Relaxed structures from a DFT study of a free-standing (110) film of 8 cation layers cut from monoclinic (P21/c) Hf0.5Zr0.5O2; Hf and Zr in alternate planes, with 1 H2O taken up on each face per 38 Å² cell

They can include metastable forms, forms that only their symmetry keeps from distorting, and reference structures, such as a clean host or a free molecule. Many lattices were held, and may come from another functional. Learned potentials proposed many of the starting structures, and made any amorphous part.

A film (4 H, 8 Hf, 34 O and 8 Zr atoms), relaxed in r2SCAN+rVV10:
54
Lattice="5.2694 0 0 -0.8172 7.2492 0 0 0 30.5" pbc="T T F"
H 2.876 3.715 6.993
O 3.387 4.405 7.428
H 2.398 5.613 8.222
O 0.493 1.988 8.78
O 3.246 1.981 8.79
O 2.138 6.361 8.818
Zr 4.541 3.7 8.977
Hf 4.547 0.417 9.31
O -0.553 5.855 9.27
O 1.08 4.077 10.091
Zr 1.942 2.241 10.353
Hf 1.05 6.024 10.616
O 3.669 3.517 10.762
O 0.662 0.545 10.903
O 3.284 0.461 10.94
O -0.297 5.505 12.321
O 2.326 5.564 12.307
O 1.927 2.669 12.451
Zr 4.561 0.029 12.618
Hf 3.653 3.855 12.774
O 4.553 2.039 13.068
O 1.069 0.313 13.771
Zr 1.096 5.724 14.074
Hf 1.039 2.308 14.244
O 2.888 6.898 14.412
O 2.443 4.003 14.548
O -0.193 4.067 14.475
O 2.322 1.829 15.908
O 4.956 1.773 15.975
O 1.084 6.197 16.084
Zr 3.721 3.553 16.223
Hf 3.66 0.132 16.403
O 3.72 5.56 16.702
O 0.24 3.836 17.394
Zr 1.103 2.002 17.689
Hf 0.197 5.831 17.862
O 2.866 3.177 18.038
O 5.06 0.336 18.13
O 2.437 0.268 18.155
O 1.475 5.37 19.53
O 4.101 5.29 19.562
O 1.119 2.341 19.714
Zr 2.89 7.085 19.858
Hf 2.818 3.618 20.11
O 3.695 1.794 20.376
O 0.077 0.028 21.17
Zr 0.214 5.427 21.19
Hf 0.221 2.16 21.472
O 1.519 3.85 21.68
O 4.26 3.845 21.684
O 1.828 6.739 21.694
H 2.355 0.241 22.271
O 1.304 1.452 23.046
H 1.807 2.13 23.507

A film (4 H, 8 Hf, 34 O and 8 Zr atoms), relaxed in r2SCAN+rVV10:
54
Lattice="5.2694 0 0 -0.8172 7.2492 0 0 0 30.9" pbc="T T F"
H 3.987 5.02 7.023
O 3.67 4.326 7.605
H 2.385 5.609 8.572
O 0.548 1.976 9.134
O 3.299 1.993 9.155
O 2.181 6.361 9.157
Zr 4.601 3.698 9.289
O -0.504 5.876 9.611
Hf 4.593 0.429 9.669
O 1.106 4.084 10.418
Zr 1.987 2.252 10.7
Hf 1.077 6.029 10.975
O 3.69 3.557 11.093
O 3.313 0.456 11.287
O 0.696 0.553 11.264
O -0.259 5.514 12.665
O 2.36 5.57 12.661
O 1.964 2.675 12.796
Zr 4.595 0.037 12.97
Hf 3.687 3.861 13.107
O 4.59 2.047 13.408
O 1.103 0.319 14.123
Zr 1.133 5.73 14.427
Hf 1.075 2.317 14.591
O -0.156 4.074 14.819
O 2.923 6.908 14.764
O 2.481 4.008 14.893
O 2.356 1.838 16.258
O 4.99 1.781 16.323
O 1.119 6.204 16.436
Zr 3.756 3.562 16.569
Hf 3.694 0.141 16.754
O 3.753 5.568 17.051
O 0.274 3.845 17.742
Zr 1.137 2.011 18.038
Hf 0.228 5.839 18.213
O 2.9 3.185 18.387
O 2.469 0.276 18.506
O 5.092 0.344 18.48
O 4.13 5.297 19.912
O 1.505 5.378 19.882
O 1.148 2.35 20.063
Zr 2.919 7.092 20.209
Hf 2.848 3.625 20.46
O 3.723 1.801 20.73
O 0.109 0.036 21.517
Zr 0.243 5.435 21.541
Hf 0.25 2.167 21.823
O 1.548 3.856 22.03
O 4.289 3.853 22.034
O 1.859 6.745 22.047
H 2.388 0.245 22.625
O 1.317 1.459 23.406
H 1.815 2.135 23.877

A film (4 H, 8 Hf, 34 O and 8 Zr atoms), relaxed in r2SCAN+rVV10:
54
Lattice="5.2694 0 0 -0.8172 7.2492 0 0 0 30.8" pbc="T T F"
H 2.926 3.717 6.977
O 3.431 4.403 7.424
H 2.418 5.615 8.228
O 0.516 1.986 8.791
O 3.269 1.981 8.8
O 2.159 6.36 8.826
Zr 4.565 3.699 8.985
Hf 4.569 0.416 9.319
O -0.532 5.853 9.283
O 1.103 4.076 10.099
Zr 1.965 2.24 10.364
Hf 1.072 6.022 10.626
O 3.692 3.515 10.772
O 0.683 0.544 10.913
O 3.306 0.458 10.949
O -0.275 5.503 12.331
O 2.348 5.562 12.318
O 1.947 2.667 12.463
Zr 4.583 0.028 12.628
Hf 3.673 3.852 12.785
O 4.574 2.037 13.079
O 1.088 0.31 13.783
Zr 1.116 5.721 14.083
Hf 1.059 2.306 14.258
O 2.906 6.898 14.42
O -0.174 4.065 14.488
O 2.463 4 14.559
O 2.339 1.83 15.924
O 4.973 1.772 15.99
O 1.101 6.195 16.093
Zr 3.738 3.55 16.235
Hf 3.675 0.133 16.409
O 3.737 5.559 16.71
O 0.257 3.836 17.41
Zr 1.12 2.003 17.717
Hf 0.212 5.829 17.869
O 5.071 0.334 18.145
O 2.883 3.173 18.054
O 2.453 0.266 18.163
O 1.494 5.379 19.544
O 4.113 5.288 19.56
O 1.138 2.313 19.739
Zr 2.914 7.084 19.856
Hf 2.815 3.611 20.122
O 3.704 1.79 20.419
O 0.09 0.019 21.18
Zr 0.216 5.421 21.191
Hf 0.2 2.173 21.523
O 1.51 3.84 21.677
O 4.247 3.869 21.687
O 1.85 6.729 21.722
H 2.462 0.237 22.295
O 1.005 1.579 23.256
H 0.678 0.879 23.823
